Relaxed structures: Pca21 ZrO2(100) on F-43m BeSe(100)

1 cell of ZrO2(100) on 2 of BeSe(100), with [001] along [001]; the film is strained by +1.8% and +1.4% in the plane and −1.0% along its normal. The learned potential PET-MAD placed the film on the substrate, for up to three pairs of terminations. DFT then relaxed up to 6 Å on each side of the interface, with the rest of the substrate held and the rest of the film rigid, and the same atoms of each slab alone.

The interface (14 Be, 28 O, 14 Se and 14 Zr atoms), relaxed in r2SCAN+rVV10:
70
Lattice="3.6455 3.6455 0 -3.6455 3.6455 0 0 0 48" pbc="T T F"
Be -1.81 5.47 6.521
Se -1.821 3.479 6.596
Se 1.823 3.814 6.596
Be -3.644 3.646 7.932
Be 0.001 3.641 7.934
Se 0.007 1.82 9.241
Se -0.006 5.467 9.238
Be -1.823 1.823 10.517
Be 1.823 1.823 10.527
Se -1.823 3.646 11.801
Se 1.823 3.646 11.801
Be 0 0 13.09
Be 0 3.646 13.09
Se 0 1.823 14.378
Se 0 5.468 14.378
Be -1.823 1.823 15.667
Be 1.823 1.823 15.667
Se -1.823 3.646 16.956
Se 1.823 3.646 16.956
Be -0.001 3.64 18.235
Be 0.001 7.287 18.249
Se 0.004 1.831 19.529
Se -0.004 5.449 19.527
Be -1.82 5.435 20.825
Be 1.821 5.455 20.809
Se -1.966 3.617 22.082
Se 1.951 3.646 22.125
Be -0.03 3.547 23.055
O 0.018 2.14 23.837
O -0.071 4.834 24.041
Zr 1.898 5.155 24.614
Zr -1.919 5.149 24.83
O -2.39 3.24 25.439
O 1.761 3.428 25.768
O -0.129 1.58 26.27
O -0.604 5.009 26.643
Zr -0.108 7.01 27.218
Zr -0.019 3.266 27.505
O -2.003 2.714 28.067
O 1.871 3.198 28.512
O 0.057 1.354 28.816
O -0.201 4.509 29.273
Zr 1.825 5.089 29.819
Zr -1.938 5.206 30.133
O -2.518 3.181 30.679
O 1.622 3.442 31.185
O -0.202 1.62 31.377
O -0.694 5.003 31.883
Zr -0.113 7.027 32.428
Zr 0.002 3.267 32.745
O -2.023 2.687 33.29
O 1.888 3.188 33.796
O 0.066 1.364 33.987
O -0.201 4.509 34.494
Zr 1.825 5.089 35.04
Zr -1.938 5.206 35.355
O -2.518 3.181 35.9
O 1.625 3.43 36.342
O -0.19 1.606 36.685
O -0.628 5.024 37.076
Zr -0.123 6.992 37.681
Zr -0.023 3.286 37.954
O -1.999 2.899 38.573
O 1.819 3.244 38.882
O -0.003 1.448 39.449
O -0.136 4.804 39.683
Zr 1.749 5.115 40.379
Zr -1.902 5.212 40.517
O -1.977 3.267 41.274
O 1.791 3.326 41.455

The strained slab of Pca21 ZrO2(100) alone (28 O and 14 Zr atoms), relaxed in r2SCAN+rVV10:
42
Lattice="3.6455 3.6455 0 -3.6455 3.6455 0 0 0 32" pbc="T T F"
O -0.063 1.494 7.134
O -0.128 5.005 7.327
Zr 1.825 5.09 8.063
Zr -1.925 5.092 8.207
O -2.237 3.205 8.902
O 1.707 3.345 9.129
O -0.145 1.518 9.701
O -0.512 4.989 10.021
Zr -0.111 6.966 10.632
Zr -0.053 3.219 10.904
O -2.018 2.704 11.507
O 1.852 3.157 11.897
O 0.033 1.316 12.241
O -0.22 4.465 12.687
Zr 1.806 5.046 13.232
Zr -1.957 5.162 13.547
O -2.537 3.138 14.093
O 1.602 3.399 14.599
O -0.222 1.577 14.79
O -0.714 4.96 15.297
Zr -0.133 6.984 15.842
Zr -0.017 3.224 16.159
O -2.042 2.644 16.704
O 1.868 3.144 17.21
O 0.047 1.321 17.401
O -0.22 4.465 17.908
Zr 1.806 5.046 18.454
Zr -1.957 5.162 18.768
O -2.537 3.138 19.314
O 1.605 3.386 19.756
O -0.209 1.563 20.098
O -0.648 4.981 20.49
Zr -0.143 6.949 21.095
Zr -0.042 3.243 21.368
O -2.018 2.856 21.987
O 1.8 3.201 22.295
O -0.022 1.405 22.863
O -0.156 4.76 23.097
Zr 1.729 5.072 23.793
Zr -1.922 5.168 23.93
O -1.997 3.224 24.688
O 1.772 3.283 24.869

The interface (14 Be, 28 O, 14 Se and 14 Zr atoms), relaxed in r2SCAN+rVV10:
70
Lattice="3.6455 3.6455 0 -3.6455 3.6455 0 0 0 50.4" pbc="T T F"
Se -1.826 3.645 6.768
Be -3.177 3.644 8.316
Be -0.479 3.645 8.318
Se 0.001 1.821 9.473
Se -0.004 5.468 9.474
Be 1.821 1.847 10.774
Be 1.821 5.441 10.77
Se -1.822 3.642 12.041
Se 1.824 3.645 12.064
Be 0 0 13.332
Be 0 3.646 13.332
Se 0 1.823 14.62
Se 0 5.468 14.62
Be -1.823 1.823 15.909
Be 1.823 1.823 15.909
Se -1.823 3.646 17.198
Se 1.823 3.646 17.198
Be 0 0 18.487
Be 0 3.646 18.487
Se 0.009 1.828 19.769
Se 0.004 5.465 19.772
Be -1.818 1.878 21.049
Be -1.807 5.4 21.057
Se -1.985 3.644 22.345
Se 1.83 3.669 22.378
Be -0.11 3.314 23.15
Be 2.636 3.893 24.447
Se 0.036 2.019 24.796
O 2.242 3.448 25.827
O -2.133 3.441 26.304
Zr -1.781 5.328 26.862
Zr -1.661 1.685 27.053
O 0.053 4.765 27.534
O 0.218 1.615 28.092
O 2.049 3.409 28.437
O -1.813 2.966 28.862
Zr 0.198 3.484 29.41
Zr -3.57 3.594 29.702
O -0.465 5.228 30.243
O 0.023 1.841 30.74
O 1.838 3.659 30.999
O -2.312 3.401 31.467
Zr -1.732 5.427 32.013
Zr -1.615 1.664 32.327
O 0.005 4.73 32.873
O 0.266 1.578 33.379
O 2.09 3.4 33.57
O -1.818 2.907 34.077
Zr 0.206 3.488 34.622
Zr -3.554 3.604 34.939
O -0.488 5.224 35.484
O 0.012 1.844 35.99
O 1.834 3.668 36.181
O -2.312 3.401 36.688
Zr -1.732 5.427 37.234
Zr -1.615 1.664 37.548
O 0.005 4.73 38.094
O 0.254 1.581 38.536
O 2.076 3.412 38.878
O -1.797 2.974 39.27
Zr 0.171 3.478 39.875
Zr -3.535 3.579 40.148
O -0.276 5.248 40.767
O 0.069 1.775 41.075
O 1.918 3.599 41.643
O -2.017 3.465 41.877
Zr -1.706 5.351 42.573
Zr -1.609 1.699 42.71
O 0.091 5.27 43.468
O 0.151 1.748 43.649
